Relaxed surfaces of La2Sr2Mg2TaSbO12 (P1)

Miller indices refer to the conventional cell with roughly a = 5.6 Å, b = 5.7 Å, c = 8.0 Å, alpha = 90.0°, beta = 90.0°, gamma = 90.0°. A slab's termination, or an adsorbate's site, needn't be the most stable one. Unless it was free, the lattice is the bulk crystal's, which may come from another functional.

A (001) slab (4 La, 4 Mg, 24 O, 2 Sb, 4 Sr and 2 Ta atoms), relaxed in r2SCAN with the first 18 atoms held:
40
Lattice="5.6322 0 0 -0.0007 5.6429 0 0 0 29.863" pbc="T T F"
Sb 4.223 2.805 12.025
Mg 1.393 5.634 12.02
O 5.398 1.236 12.231
O 0.132 4.01 12.226
O 3.834 2.873 13.944
Sr 1.342 2.673 13.985
Sr 4.254 5.486 13.995
O 1.745 0.045 14.059
O 5.474 1.166 15.821
O 0.228 4.037 15.804
Mg 4.212 2.8 15.973
Ta 1.389 5.62 15.956
O 2.614 1.513 16.368
O 2.946 4.407 16.357
La 4.217 0.125 17.982
O 4.628 2.715 18.042
La 1.422 2.962 17.984
O 0.999 5.521 17.968
O 0.056 1.422 7.896
O 0.069 4.277 7.907
Ta 1.311 0.04 8.148
Mg 4.255 2.866 8.081
O 2.784 1.408 8.369
O 2.804 4.325 8.379
La 1.435 2.901 9.921
O 1.034 0.008 10.004
La 4.161 0.098 9.951
O 4.641 2.758 10.064
O 2.696 1.579 11.589
O 2.987 4.331 11.59
O 2.643 1.621 19.648
O 3.074 4.364 19.666
Sb 4.244 2.773 20.017
Mg 1.361 5.577 20.097
O 5.315 1.126 20.161
O 0.229 3.874 20.163
Sr 1.432 2.516 21.885
Sr 4.066 5.474 21.885
O 3.938 2.841 21.958
O 1.712 0.121 22.082

A (001) slab (4 La, 4 Mg, 24 O, 2 Sb, 4 Sr and 2 Ta atoms), relaxed in r2SCAN with the first 18 atoms held:
40
Lattice="5.6322 0 0 -0.0007 5.6429 0 0 0 29.8956" pbc="T T F"
O 1.005 5.539 11.843
La 4.222 0.143 11.858
O 4.633 2.734 11.918
La 1.427 2.98 11.859
O 2.689 1.588 13.495
O 3.003 4.34 13.494
Sb 4.223 2.805 13.884
Mg 1.393 5.634 13.88
O 5.398 1.236 14.091
O 0.132 4.01 14.086
Sr 1.342 2.673 15.845
O 3.834 2.873 15.804
O 1.745 0.045 15.919
Sr 4.254 5.486 15.854
O 5.474 1.166 17.681
O 0.228 4.037 17.664
Mg 4.212 2.8 17.833
Ta 1.389 5.62 17.816
O 3.917 2.971 7.77
O 1.67 0.052 7.905
Sr 1.561 2.698 7.97
Sr 4.169 5.369 7.982
O 5.39 1.082 9.714
O 0.307 3.975 9.699
Mg 4.244 2.787 9.773
Ta 1.364 5.628 9.824
O 2.541 1.58 10.158
O 2.992 4.479 10.168
O 2.582 1.55 18.21
O 2.963 4.445 18.197
O 4.564 2.827 19.819
O 1.04 5.569 19.828
La 4.23 0.045 19.907
La 1.401 2.874 19.878
O 2.869 1.449 21.517
O 2.789 4.17 21.507
Sb 4.25 2.851 21.737
Mg 1.343 0.02 21.819
O 5.631 1.522 21.894
O 5.472 4.312 21.937

A (010) slab (4 La, 4 Mg, 24 O, 2 Sb, 4 Sr and 2 Ta atoms), relaxed in r2SCAN with the first 16 atoms held:
40
Lattice="5.6322 0 0 0.0053 7.9843 0 0 0 26.6392" pbc="T T F"
O 1.01 0.039 11.832
Sr 4.265 4.012 11.787
Ta 1.4 2.051 11.926
Mg 1.404 5.987 11.931
O 1.755 3.948 11.989
La 4.227 0.025 12.078
O 5.484 2.189 13.115
O 5.408 5.778 13.176
O 2.624 1.642 13.463
O 2.699 6.376 13.528
Sr 1.352 4.028 14.617
Mg 4.222 2.04 14.749
Sb 4.233 5.989 14.745
O 4.643 7.955 14.669
O 3.844 4.069 14.817
La 1.432 0.03 14.915
O 2.611 6.156 8.052
O 2.357 1.8 8.153
Sr 1.501 3.925 8.816
O 4.655 7.921 9.016
Mg 4.081 1.971 9.146
O 4.071 4.045 9.093
La 1.5 0.101 9.152
Sb 4.147 6.009 9.182
O 0.222 5.762 10.112
O 0.262 2.19 10.311
O 3.033 1.686 10.832
O 3.112 6.278 10.8
O 0.269 2.21 15.911
O 0.194 5.839 15.881
O 3.005 6.322 16.313
O 2.976 1.782 16.516
Ta 1.228 2.098 17.492
Sr 4.161 4.063 17.509
O 1.254 0.078 17.569
Mg 1.183 5.943 17.583
O 1.691 3.949 17.772
La 4.323 7.88 17.795
O 5.319 2.034 18.581
O 5.069 6.049 18.573

A (100) slab (4 La, 4 Mg, 24 O, 2 Sb, 4 Sr and 2 Ta atoms), relaxed in r2SCAN with the first 16 atoms held:
40
Lattice="5.6429 0 0 -0.0181 7.9842 0 0 0 26.6155" pbc="T T F"
O 2.89 3.932 11.523
Sb 2.823 2.012 11.91
Sr 5.503 3.982 11.943
Mg 2.818 5.96 11.902
La 0.142 7.97 11.908
O 2.751 0.045 12.319
O 1.253 2.218 13.085
O 1.183 5.807 13.163
O 4.027 2.212 13.452
O 4.054 5.79 13.55
O 5.538 7.953 14.323
Mg 0.009 2.005 14.713
Sr 2.69 3.971 14.662
Ta -0.006 5.942 14.711
La 2.979 7.969 14.745
O 0.062 4.044 15.066
O 3.643 1.934 8.124
O 3.851 6 8.136
O 0.243 7.865 8.604
La 2.761 0.106 8.857
Sr 2.7 3.959 9.01
Mg 5.388 1.974 9.073
O 0.129 4.098 9.068
Ta 5.452 6.03 9.155
O 1.516 6.223 10.252
O 1.549 1.689 10.371
O 4.485 6.261 10.741
O 4.409 1.632 10.781
O 1.664 1.671 15.877
O 1.577 6.35 15.853
O 4.393 6.256 16.288
O 4.367 1.786 16.409
Sb 2.707 1.949 17.483
O 2.964 3.906 17.455
Mg 2.627 6.01 17.523
Sr 5.594 4.013 17.608
La 0.043 7.857 17.736
O 3.108 0.088 17.991
O 0.882 6.037 18.497
O 1.115 2.001 18.555

A (01-1) slab (6 La, 6 Mg, 36 O, 3 Sb, 6 Sr and 3 Ta atoms), relaxed in r2SCAN with the first 22 atoms held:
60
Lattice="5.6322 0 0 0.0061 9.7666 0 0 0 29.4598" pbc="T T F"
Mg 4.223 0.019 12.433
Mg 1.405 4.868 12.414
O 5.408 3.978 13.309
Sr 1.352 1.717 13.473
O 1.016 6.588 13.509
O 2.963 8.546 13.525
O 0.245 9.211 13.541
O 3.845 1.635 13.661
La 4.233 6.434 13.702
O 2.7 4.263 13.941
Sb 4.234 3.244 14.711
Ta 1.406 8.175 14.748
O 0.143 2.385 15.58
Sr 4.265 0.089 15.768
O 4.644 4.893 15.785
O 2.63 6.954 15.766
O 5.49 7.601 15.798
O 1.761 9.687 15.896
La 1.438 4.799 16.02
O 3.014 2.679 16.19
Mg 1.404 1.618 17.027
Mg 4.228 6.535 17.046
Mg 4.333 3.188 8.319
O 0.499 2.932 8.772
O 3.167 1.862 8.919
Sr 1.363 5.297 8.95
O 5.433 7.214 8.854
O 0.903 0.093 8.982
O 3.782 4.821 9.043
La 4.292 9.475 9.23
O 2.721 7.456 9.406
Ta 1.433 1.648 9.964
Sb 4.226 6.434 10.135
O 0.093 5.532 11.015
O 2.626 0.426 11.138
O 5.474 1.118 11.115
O 1.755 3.104 11.292
Sr 4.217 3.272 11.319
La 1.427 8.112 11.318
O 4.629 8.084 11.298
O 3.008 5.856 11.599
Sr 1.336 8.212 17.963
O 5.577 0.547 18.119
O 1.017 3.29 18.168
O 2.966 5.334 18.169
O 0.245 5.983 18.191
La 4.201 3.198 18.372
O 3.783 8.144 18.365
O 2.801 1.061 18.464
Ta 1.395 4.914 19.444
Sb 4.18 9.737 19.45
Sr 4.245 6.388 20.203
La 1.355 1.755 20.304
O 2.616 3.669 20.277
O 5.496 4.315 20.35
O 4.687 1.6 20.377
O 5.405 8.596 20.518
O 1.829 6.414 20.625
O 2.674 9.454 20.761
Mg 1.439 8.142 21.18

A (1-11) slab (6 La, 6 Mg, 36 O, 3 Sb, 6 Sr and 3 Ta atoms), relaxed in r2SCAN with the first 22 atoms held:
60
Lattice="7.9721 0 0 -3.9951 8.9202 0 0 0 26.2743" pbc="T T F"
Sr 6.835 2.203 11.318
Sr 2.911 2.178 11.388
O -2.765 6.588 11.613
O 3.024 8.253 11.809
O 4.709 3.845 12.138
Sb -3.004 8.5 12.185
Mg 0.979 8.503 12.17
O 1.223 4.366 12.295
O -1.062 8.573 12.49
O 0.765 1.443 12.752
La -0.876 5.847 12.969
La 3.084 5.848 12.964
O 5.26 1.314 13.268
O 1.2 7.242 13.837
Mg 0.981 3.116 13.942
Ta 4.96 3.103 13.932
O -1.06 3.569 13.919
O -3.285 7.821 14.014
O 3.02 2.834 14.129
O 4.615 4.995 14.644
Sr 2.841 0.425 14.886
Sr 6.889 0.401 14.957
Sr -1.264 4.218 8.021
O 1.294 8.366 8.153
O 3.029 0.97 8.357
O 7.002 1.606 8.505
O 0.585 5.634 8.617
Sb 4.974 1.271 8.689
O -2.716 6.25 8.727
Mg 1.111 1.445 8.808
O 4.793 3.167 9.01
La 3.188 7.439 9.418
La -0.873 7.527 9.401
O 1.198 3.052 9.8
O 1.116 0.047 10.197
Ta 0.997 4.87 10.338
Mg 4.942 4.904 10.376
O 2.933 5.348 10.388
O 4.854 0.799 10.542
O -0.994 4.597 10.543
O 0.646 6.771 11.074
O 1.212 4.815 15.123
O -0.966 6.475 15.414
O 0.719 1.96 15.617
Mg -2.987 6.722 15.769
Sb 1.002 6.727 15.759
O 5.22 2.639 15.921
O 2.964 6.871 15.862
O 0.789 8.616 16.2
La 3.045 4.135 16.57
La -1.019 4.316 16.712
O -2.875 8.455 16.974
Mg 4.921 1.251 17.302
Ta 0.915 1.455 17.383
O 4.844 5.325 17.411
O 2.898 1.733 17.476
O 1.069 6.008 17.553
O 6.942 0.94 17.795
O 0.561 3.194 18.05
Sr 3.218 7.388 18.167

A (011) slab (6 La, 6 Mg, 36 O, 3 Sb, 6 Sr and 3 Ta atoms), relaxed in r2SCAN with the first 22 atoms held:
60
Lattice="5.6322 0 0 0.0046 9.7875 0 0 0 29.4244" pbc="T T F"
Mg 1.399 1.63 12.423
Mg 4.222 6.553 12.398
O 0.238 7.406 13.309
Sr 4.264 9.72 13.444
O 2.694 2.867 13.503
O 4.637 4.816 13.525
O 5.402 2.177 13.561
O 1.755 9.785 13.646
La 1.432 5.006 13.692
O 2.956 7.169 13.93
Sb 4.227 3.253 14.721
Ta 1.399 8.197 14.688
O 5.483 8.996 15.58
Sr 1.346 1.577 15.747
O 3.008 4.459 15.747
O 0.137 3.786 15.821
O 1.009 6.5 15.771
O 3.839 1.726 15.887
La 4.226 6.63 15.981
O 2.623 8.75 16.179
Mg 4.217 0.029 17.001
Mg 1.398 4.894 17.026
Mg 1.347 8.249 8.305
O 0.248 4.229 8.783
O 5.195 8.477 8.812
O 2.523 9.564 8.889
O 4.739 1.561 8.979
Sr 4.259 6.153 8.969
O 1.845 6.587 9.015
La 1.375 1.921 9.211
O 2.92 3.945 9.416
Sb 4.217 9.78 9.983
Ta 1.399 4.974 10.074
O 5.515 5.819 11.012
O 0.174 0.474 11.145
O 3.024 1.207 11.139
O 1.008 3.28 11.223
O 3.837 8.297 11.234
La 4.213 3.327 11.325
Sr 1.388 8.114 11.3
O 2.631 5.555 11.603
Sr 4.279 3.188 17.95
O 0.073 1.072 18.141
O 2.694 6.095 18.118
O 4.618 8.115 18.113
O 5.391 5.425 18.167
O 1.8 3.269 18.312
La 1.442 8.279 18.371
O 2.849 0.582 18.463
Sb 4.223 6.506 19.347
Ta 1.491 1.697 19.465
Sr 1.383 5.097 20.205
O 0.102 7.151 20.336
O 2.967 7.7 20.256
La 4.305 9.623 20.303
O 0.942 0.063 20.363
O 3.81 4.95 20.503
O 0.365 2.841 20.618
O 3.074 1.922 20.717
Mg 4.269 3.276 21.156

A (-112) slab (8 La, 8 Mg, 48 O, 4 Sb, 8 Sr and 4 Ta atoms), relaxed in r2SCAN with the first 32 atoms held:
80
Lattice="7.9721 0 0 -0.0317 11.2899 0 0 0 26.683" pbc="T T F"
O 2.919 10.68 11.527
La 3.1 2.027 11.882
La 7.112 2.031 11.884
Sb 0.991 4.949 11.939
Mg 4.974 4.935 11.932
O 2.933 5.261 11.966
Sr 2.841 7.779 11.996
Sr 6.889 7.838 12.042
Ta 0.967 10.543 11.973
Mg 4.959 10.557 11.964
O 7.019 4.514 12.054
O 6.998 10.645 12.29
O 1.24 0.922 13.075
O 4.632 3.349 13.224
O 0.711 6.467 13.164
O 4.743 8.897 13.172
O 4.725 0.607 13.519
O 1.266 9.345 13.459
O 1.23 3.799 13.57
O 5.195 6.115 13.657
O 6.929 2.208 14.346
La 3.119 4.849 14.703
La 7.079 4.845 14.701
Mg 0.997 2.086 14.783
Ta 4.977 2.072 14.792
Mg 0.98 7.754 14.751
Sb 4.97 7.768 14.758
O 6.912 8.08 14.786
Sr 6.819 10.597 14.815
O 3.025 7.332 14.873
Sr 2.896 10.656 14.861
O 3.037 2.174 15.11
O 5.052 0.334 8.064
O 1.074 3.949 8.087
O 4.922 6.082 8.067
O 1.043 9.715 8.157
Sr 7.056 4.836 8.845
O 6.888 7.905 8.858
Sr 2.847 5.004 9.041
La 7.065 10.447 9.013
O 6.902 2.222 9.069
Mg 1.031 2.334 9.112
La 2.938 10.451 9.103
Sb 4.991 1.905 9.175
Ta 5.015 7.511 9.232
O 3.042 7.842 9.222
Mg 0.941 7.904 9.185
O 3.019 1.714 9.265
O 4.768 3.637 10.077
O 5.085 9.426 10.075
O 0.699 0.495 10.331
O 0.79 6.101 10.33
O 5.155 6.589 10.821
O 0.776 9.021 10.802
O 5.191 0.99 10.871
O 1.177 3.242 10.932
O 0.838 0.395 15.845
O 5.194 3.808 15.773
O 0.784 6.114 15.882
O 4.725 9.335 15.892
O 5.238 0.889 16.32
O 5.17 6.622 16.426
O 0.818 3.425 16.554
O 1.11 8.956 16.649
O 2.944 5.071 17.373
Ta 0.963 5.18 17.477
Sb 0.953 10.764 17.517
Mg 5.004 4.696 17.58
La 3.134 7.788 17.566
Mg 4.963 10.402 17.552
O 2.928 10.666 17.606
Sr 2.998 2.116 17.722
La 6.909 7.813 17.661
O 7.016 10.302 17.67
O 7.035 5.075 17.832
Sr 6.874 2.211 17.852
O 4.88 3.063 18.585
O 1.098 6.764 18.557
O 4.963 8.591 18.554
O 0.907 0.943 18.705

A (-111) slab (6 La, 6 Mg, 36 O, 3 Sb, 6 Sr and 3 Ta atoms), relaxed in r2SCAN with the first 23 atoms held:
60
Lattice="7.9721 0 0 3.9619 8.9282 0 0 0 26.9215" pbc="T T F"
O 2.933 4.32 11.382
O 8.687 8.342 11.385
O 4.632 2.108 11.971
Sr 10.813 6.699 12.204
Sr 6.889 6.741 12.267
O 1.23 2.426 12.442
O 6.929 0.671 12.676
O 8.683 5.086 12.899
Mg 0.997 0.418 13.051
Ta 4.977 0.401 13.056
O 5.195 4.596 13.255
O 3.037 0.398 13.389
O 4.743 7.389 13.674
La 3.119 3.065 13.848
La 7.079 3.062 13.845
O 9.238 7.724 14.087
O 5.218 1.636 14.628
O 3.025 5.367 14.794
Sb 4.97 5.817 14.822
Mg 8.952 5.806 14.811
O 6.912 6.104 14.947
O 0.732 1.198 14.95
O 8.61 3.892 15.536
O 4.931 6.205 7.972
Sr 6.649 4.614 8.791
Sr 2.988 4.907 8.827
O 5.306 0.606 9.049
O 6.902 7.851 9.132
O 4.682 3.365 9.36
Ta 5.075 7.336 9.482
O 9.168 2.889 9.558
O 11.055 7.449 9.641
Mg 8.936 7.634 9.552
La 3.368 1.376 10.017
O 8.723 5.608 10.01
La 7.039 1.194 10.309
O 5.304 5.918 10.657
O 5.079 8.861 10.826
O 7.009 3.591 11.178
Sb 8.963 4 11.222
Mg 4.95 3.972 11.284
Sr 6.701 8.586 15.74
Sr 10.969 8.616 15.727
O 5.164 4.17 15.983
O 2.953 2.431 16.351
O 4.678 6.951 16.395
Mg 4.998 2.163 16.494
Ta 8.912 2.199 16.799
O 9.126 6.336 16.829
O 6.953 2.287 16.937
O 4.859 0.267 17.159
La 3.117 4.829 17.426
La 7.009 4.792 17.465
O 1.128 0.462 17.597
O 9.103 3.568 18.145
Sb 8.971 7.647 18.211
Mg 4.937 7.425 18.337
O 4.998 5.383 18.572
O 7.21 7.17 18.697
O 10.724 7.364 18.832

A (11-2) slab (8 La, 8 Mg, 48 O, 4 Sb, 8 Sr and 4 Ta atoms), relaxed in r2SCAN with the first 32 atoms held:
80
Lattice="7.9732 0 0 0.0061 11.2712 0 0 0 26.684" pbc="T T F"
O 5.059 10.525 11.567
Sr 4.956 2 11.838
O 5.05 5.346 11.837
Sr 0.895 2.051 11.876
O 0.97 4.613 11.86
Mg 3.018 4.906 11.938
Ta 7.008 4.89 11.946
Mg 3.027 10.568 11.91
Sb 6.999 10.574 11.909
La 1.125 7.83 12.025
La 5.116 7.811 12.007
O 0.974 10.454 12.341
O 7.231 6.559 13.037
O 6.757 0.816 13.143
O 3.235 8.884 13.105
O 3.337 3.316 13.217
O 6.805 3.757 13.497
O 2.729 6.226 13.502
O 6.659 9.35 13.467
O 3.237 0.467 13.63
O 1.074 2.067 14.391
Sb 3.014 2.116 14.733
Mg 7.015 2.11 14.734
Sr 0.977 4.814 14.662
Sr 4.889 4.864 14.7
O 4.965 7.427 14.684
O 1.071 8.16 14.66
Ta 3.029 7.703 14.769
Mg 7.012 7.719 14.762
La 1.137 10.624 14.831
La 5.119 10.643 14.848
O 4.962 1.996 15.165
O 2.902 0.469 8.011
O 3.122 5.969 8.111
O 6.876 9.554 8.076
O 7.002 4.099 8.171
Sr 0.892 10.425 8.769
O 1.077 7.631 8.902
Sr 5.031 10.551 8.941
O 4.952 2.016 9.078
Mg 6.997 2.294 9.142
O 1.091 2.381 9.061
La 0.977 4.88 9.09
Mg 7.019 7.95 9.127
Ta 2.985 1.88 9.199
La 5.148 4.889 9.161
Sb 2.996 7.55 9.204
O 4.963 7.596 9.385
O 2.881 9.319 10.049
O 3.16 3.772 10.061
O 7.164 6.071 10.252
O 7.304 0.496 10.37
O 2.861 0.961 10.808
O 6.754 3.35 10.802
O 2.813 6.641 10.888
O 7.195 8.869 10.926
O 7.186 6.04 15.827
O 3.196 9.449 15.761
O 7.205 0.481 15.908
O 2.835 3.667 15.901
O 2.686 0.934 16.359
O 2.87 6.564 16.361
O 6.794 9.096 16.552
O 7.112 3.294 16.654
Mg 2.996 4.793 17.513
O 5.075 4.841 17.482
Sb 7.048 5.124 17.483
Ta 7.039 10.817 17.518
O 5.041 10.947 17.495
La 4.96 2.21 17.635
Sr 4.921 7.675 17.639
Mg 3.061 10.308 17.588
La 1.154 2.261 17.742
O 0.954 10.479 17.652
Sr 1.103 7.802 17.786
O 0.976 4.767 17.859
O 7.058 1.112 18.618
O 3.092 2.986 18.584
O 3.095 8.674 18.579
O 6.968 6.608 18.654

A (1-12) slab (8 La, 8 Mg, 48 O, 4 Sb, 8 Sr and 4 Ta atoms), relaxed in r2SCAN with the first 32 atoms held:
80
Lattice="7.9721 0 0 -0.0014 11.2772 0 0 0 26.7153" pbc="T T F"
O 3.024 6.252 11.51
La 3.084 3.605 11.845
La 7.096 3.603 11.849
Mg 0.981 0.704 11.908
Ta 4.96 0.695 11.894
Mg 0.979 6.375 11.931
Sb 4.968 6.368 11.945
O 3.02 0.378 11.997
O 6.912 1.141 12.03
Sr 2.84 9.13 11.952
Sr 6.888 9.084 12.012
O 6.91 6.34 12.257
O 1.2 4.651 13.114
O 4.742 7.955 13.072
O 4.615 2.264 13.169
O 0.714 10.428 13.25
O 4.688 5.144 13.465
O 1.265 7.669 13.521
O 1.214 1.919 13.62
O 5.2 10.872 13.564
O 7.002 3.436 14.332
La 3.102 0.788 14.672
La 7.062 0.79 14.668
Ta 0.965 9.157 14.717
Mg 4.958 9.166 14.731
Sb 0.975 3.552 14.768
Mg 4.957 3.559 14.754
Sr 2.894 6.269 14.834
Sr 6.818 6.315 14.775
O 6.997 8.839 14.819
O 2.917 9.603 14.853
O 2.917 3.525 15.08
O 1.134 1.861 7.99
O 4.931 10.999 8.034
O 5.023 5.498 8.139
O 1.101 7.323 8.081
Sr 6.83 0.646 8.848
O 7.014 8.936 8.794
Sr 3.044 0.519 8.995
O 7.017 3.391 9.032
La 6.91 6.341 9.019
Ta 1.001 3.274 9.141
Mg 4.986 3.708 9.116
O 2.884 3.852 9.136
La 3.105 6.354 9.061
Mg 5.033 9.392 9.103
Sb 0.95 8.945 9.169
O 2.929 9.037 9.217
O 0.852 10.734 9.96
O 0.712 5.094 10.173
O 5.143 7.481 10.263
O 4.746 1.986 10.368
O 1.142 2.378 10.773
O 5.192 4.716 10.841
O 0.804 8.008 10.82
O 5.221 10.437 10.795
O 5.132 1.804 15.793
O 0.783 5.197 15.769
O 4.763 7.551 15.865
O 0.668 10.782 15.868
O 0.685 2.298 16.288
O 1.177 8.06 16.399
O 5.184 4.857 16.539
O 5.109 10.399 16.612
O 3.02 0.625 17.299
Mg 0.938 0.577 17.504
Sb 4.996 0.9 17.503
Ta 4.959 6.623 17.451
La 2.928 9.261 17.545
Mg 0.939 6.11 17.575
O 6.934 6.713 17.608
La 7.125 9.221 17.613
Sr 2.886 3.673 17.717
O 3.058 6.309 17.655
O 6.896 0.663 17.841
Sr 7.006 3.535 17.829
O 4.908 8.229 18.526
O 1.06 10.066 18.504
O 0.929 4.478 18.601
O 4.812 2.369 18.664

A (1-10) slab (6 La, 6 Mg, 36 O, 3 Sb, 6 Sr and 3 Ta atoms), relaxed in r2SCAN with the first 20 atoms held:
60
Lattice="7.9721 0 0 -0.0166 7.9842 0 0 0 26.0512" pbc="T T F"
O 0.765 3.94 11.807
O 7.019 1.63 11.906
O 6.912 6.363 11.901
O 4.615 7.963 11.912
Sb 0.991 2.02 12.132
Mg 4.974 2.015 12.117
Mg 0.981 5.969 12.123
Ta 4.96 5.952 12.12
O 5.26 4.055 12.326
O 2.933 2.222 12.372
O 3.02 5.8 12.417
O 1.23 0.054 12.475
La 3.102 7.981 14.018
La 7.062 7.98 14.014
O 0.711 2.229 14.072
O 5.202 6.355 14.078
O 5.195 1.632 14.172
Sr 2.841 3.983 14.17
Sr 6.889 3.993 14.245
O 0.715 5.819 14.171
O 4.947 3.957 7.988
O 3.05 1.862 8.092
Mg 1.011 2.018 8.146
Mg 4.972 5.941 8.147
O 2.938 6.126 8.088
O 0.889 7.945 8.135
Sb 4.975 2.07 8.207
O 6.925 2.014 8.332
O 1.02 4.056 8.339
Ta 1.031 5.987 8.302
O 5.064 0.079 8.355
O 7.017 6.008 8.424
La 3.067 0.017 9.835
La 7.035 0.026 9.87
Sr 2.948 3.951 9.995
Sr 6.89 3.999 9.992
O 4.814 2.174 10.139
O 1.203 1.663 10.207
O 4.756 5.845 10.203
O 1.215 6.23 10.156
O 0.655 7.956 15.924
O 3.043 1.632 15.998
O 4.763 3.937 15.986
O 2.907 6.335 15.963
Mg 1.012 2.022 16.093
Sb 4.996 1.972 16.142
Ta 0.951 5.929 16.078
Mg 4.968 6.034 16.104
O 1.249 4.043 16.344
O 6.941 2.223 16.448
O 6.991 5.826 16.419
O 5.265 0.045 16.486
La 7.339 0.123 17.906
La 3.075 7.862 17.914
Sr 3.018 3.994 17.996
Sr 6.509 4.136 18.03
O 1.144 6.363 18.104
O 1.165 1.437 18.245
O 4.76 2.171 18.155
O 4.595 5.862 18.269

A (110) slab (6 La, 6 Mg, 36 O, 3 Sb, 6 Sr and 3 Ta atoms), relaxed in r2SCAN with the first 20 atoms held:
60
Lattice="7.9732 0 0 -0.009 7.9843 0 0 0 26.0274" pbc="T T F"
Sr 4.947 3.961 11.806
O 6.748 2.201 11.891
Sr 0.886 3.97 11.869
O 3.228 6.344 11.892
O 3.228 1.61 11.989
O 6.699 5.78 11.985
La 1.113 7.958 12.049
La 5.095 7.959 12.075
O 7.205 7.94 13.584
O 1.064 2.203 13.658
O 3.328 3.916 13.711
O 0.961 5.793 13.67
Sb 3.005 1.996 13.935
Mg 7.006 1.991 13.931
Mg 3.009 5.945 13.932
Ta 6.999 5.928 13.926
O 2.665 0.029 14.17
O 4.953 1.605 14.155
O 6.796 4.03 14.221
O 5.041 6.328 14.172
O 2.704 2.113 7.783
O 7.153 6.596 7.811
O 2.749 5.848 7.916
O 7.162 1.663 7.968
Sr 4.594 3.86 8.04
Sr 1.094 3.925 8.05
La 1.123 0.042 8.151
La 5.302 7.874 8.182
O 5.034 2.15 9.643
O 4.964 5.824 9.602
O 3.244 7.941 9.601
O 7.263 3.944 9.675
Mg 3.012 1.95 9.947
Sb 6.98 2.027 9.956
Mg 7.004 5.947 9.958
Ta 3.018 5.999 9.952
O 0.961 1.655 10.097
O 2.84 4.042 10.059
O 1.063 6.319 10.079
O 6.691 0.042 10.153
O 7.212 6.288 15.842
O 7.185 1.713 15.901
O 2.82 2.204 15.867
O 2.816 5.704 15.923
Sr 0.938 3.925 16.029
Sr 4.94 3.933 16.026
La 5.055 7.945 16.192
La 1.053 0.004 16.266
O 3.066 7.923 17.613
O 5.059 1.989 17.702
O 7.014 3.925 17.7
O 4.955 5.989 17.662
Sb 7.007 1.995 17.834
Ta 2.98 5.85 17.777
Mg 3.01 2.024 17.913
Mg 7.009 5.96 17.898
O 6.914 0.051 17.977
O 0.966 1.895 17.963
O 1.076 6.11 17.962
O 3.006 4.021 18.125

A (1-10) slab (12 La, 12 Mg, 72 O, 6 Sb, 12 Sr and 6 Ta atoms), relaxed in r2SCAN with the first 56 atoms held:
120
Lattice="7.9843 0 0 0.0331 15.9442 0 0 0 27.8303" pbc="T T F"
La 7.982 0.893 11.807
La 7.991 4.854 11.811
La 7.999 8.865 11.807
La 8.008 12.826 11.811
O 6.361 2.757 11.871
O 2.244 7.257 11.864
O 6.377 10.729 11.871
O 2.261 15.229 11.864
Sr 3.995 1.074 12.037
O 1.638 2.774 11.964
Sr 3.994 5.123 11.963
O 5.834 7.245 11.963
Sr 4.011 9.046 12.037
O 1.655 10.746 11.964
Sr 4.011 13.095 11.963
O 5.85 15.217 11.963
O 3.951 3.221 13.586
O 3.967 11.193 13.586
O 1.645 4.944 13.685
O 6.378 5.04 13.68
O 7.983 7.334 13.691
O 1.662 12.916 13.685
O 6.395 13.012 13.68
O 7.999 15.306 13.691
Sb 2.031 2.998 13.911
Mg 5.979 3.001 13.902
Mg 2.034 6.988 13.896
Ta 5.971 6.993 13.899
Sb 2.047 10.97 13.911
Mg 5.996 10.973 13.902
Mg 2.051 14.96 13.896
Ta 5.988 14.965 13.899
O 4.073 6.698 14.105
O 4.09 14.67 14.105
O 5.807 0.962 14.196
O 2.228 1.056 14.151
O 5.823 8.934 14.196
O 2.245 9.028 14.151
O 0.064 2.763 14.254
O 0.081 10.735 14.254
La 0.003 0.875 15.798
La 0.011 4.887 15.793
La 0.02 8.847 15.798
La 0.027 12.859 15.793
Sr 3.99 1.144 15.949
O 2.241 3.278 15.851
O 5.83 3.267 15.95
O 6.373 6.751 15.858
Sr 4.007 9.117 15.949
O 5.847 11.239 15.95
O 2.257 11.251 15.851
O 6.39 14.723 15.858
Sr 4.008 5.068 16.024
O 1.651 6.768 15.951
Sr 4.024 13.04 16.024
O 1.668 14.74 15.951
O 2.232 11.4 7.848
O 6.622 14.604 7.857
O 5.846 11.265 7.976
La 0.251 12.636 8.018
O 1.637 14.682 7.984
La 7.832 0.424 8.083
Sr 3.812 9.375 8.146
Sr 4.1 13.029 8.162
O 3.876 7.086 9.339
O 7.872 3.133 9.525
O 1.844 8.86 9.624
O 1.634 0.977 9.699
O 6.242 1.046 9.685
O 6.039 8.961 9.724
O 3.99 14.97 9.687
O 7.991 11.202 9.815
Ta 6.005 10.898 9.88
Mg 2.023 10.964 9.927
Mg 5.952 14.891 9.927
Sb 2.095 14.979 9.92
Mg 2.02 2.978 9.964
Ta 5.983 3.003 10.049
Sb 2.036 6.956 9.979
Mg 5.932 6.967 9.976
O 4.075 2.834 10.082
O 4.04 10.828 10.128
O 5.916 4.932 10.248
O 2.08 5.017 10.228
O 0.069 6.831 10.226
O 5.907 12.889 10.243
O 2.044 13.022 10.191
O 0.073 14.889 10.248
O 1.826 0.97 17.562
O 6.238 1.042 17.563
O 7.98 3.173 17.58
O 3.984 7.166 17.618
O 1.783 8.927 17.58
O 6.376 9.088 17.6
O 0.056 11.285 17.571
O 3.979 15.102 17.614
Mg 2.048 3.025 17.829
Ta 6.009 2.997 17.77
Sb 2.049 14.993 17.843
Mg 6.06 14.992 17.847
Sb 2.006 6.959 17.921
Mg 6.054 6.988 17.912
Mg 2.07 10.915 17.877
Ta 5.963 11.043 17.899
O 4.088 10.734 18.016
O 2.36 5.027 18.089
O 0.066 6.909 18.102
O 4.141 2.806 18.207
O 5.863 4.906 18.155
O 6.086 12.983 18.153
O 2.169 13.068 18.201
O 0.209 14.798 18.516
La 0.223 12.493 19.639
Sr 4.18 5.56 19.735
La 7.85 8.726 19.672
Sr 3.926 9.115 19.816
O 6.461 10.737 19.796
O 2.271 7.32 19.855
O 5.785 7.515 19.946
O 1.491 10.68 19.904
